Relaxed crystal structures

Ta3ReTe2 (P4mm), relaxed in r2SCAN+rVV10:
{"group": "P4mm", "cell": {"a": 3.354, "c": 11.068}, "sites": [["Te", "1a", 0, 0, 0.1495], ["Ta", "1b", 0.5, 0.5, 0.297], ["Re", "1a", 0, 0, 0.4297], ["Ta", "1b", 0.5, 0.5, 0.5688], ["Ta", "1a", 0, 0, 0.7086], ["Te", "1b", 0.5, 0.5, 0.8524]]}

Ta3VTe2 (P4mm), no spin, relaxed in r2SCAN+rVV10:
{"group": "P4mm", "cell": {"a": 3.4, "c": 10.805}, "sites": [["Te", "1a", 0, 0, 0.1495], ["Ta", "1b", 0.5, 0.5, 0.2921], ["V", "1a", 0, 0, 0.4242], ["Ta", "1b", 0.5, 0.5, 0.5584], ["Ta", "1a", 0, 0, 0.7001], ["Te", "1b", 0.5, 0.5, 0.8463]]}

HfTa3Te2 (P4mm), relaxed in r2SCAN+rVV10:
{"group": "P4mm", "cell": {"a": 3.522, "c": 10.704}, "sites": [["Te", "1a", 0, 0, 0.1477], ["Hf", "1b", 0.5, 0.5, 0.2822], ["Ta", "1a", 0, 0, 0.4351], ["Ta", "1b", 0.5, 0.5, 0.5744], ["Ta", "1a", 0, 0, 0.7161], ["Te", "1b", 0.5, 0.5, 0.8539]]}

Ta7Te4 (Amm2), relaxed in r2SCAN+rVV10:
{"group": "Amm2", "cell": {"a": 5.189, "b": 5.241, "c": 19.519}, "sites": [["Ta", "2a", 0, 0, 0], ["Ta", "2b", 0.5, 0, 0.0792], ["Ta", "2a", 0, 0, 0.419], ["Ta", "4c", 0.2477, 0, 0.557], ["Ta", "4e", 0.5, 0.2467, 0.9418], ["Te", "2a", 0, 0, 0.1417], ["Te", "2a", 0, 0, 0.8581], ["Te", "2b", 0.5, 0, 0.6834], ["Te", "2b", 0.5, 0, 0.3159]]}

Ta2Te (P4/mmm), relaxed in r2SCAN+rVV10:
{"group": "P4/mmm", "cell": {"a": 3.452, "c": 21.763}, "sites": [["Ta", "1a", 0, 0, 0], ["Ta", "2h", 0.5, 0.5, 0.0716], ["Ta", "2g", 0, 0, 0.141], ["Te", "2h", 0.5, 0.5, 0.2117], ["Te", "2g", 0, 0, 0.361], ["Ta", "2h", 0.5, 0.5, 0.4315], ["Ta", "1b", 0, 0, 0.5]]}
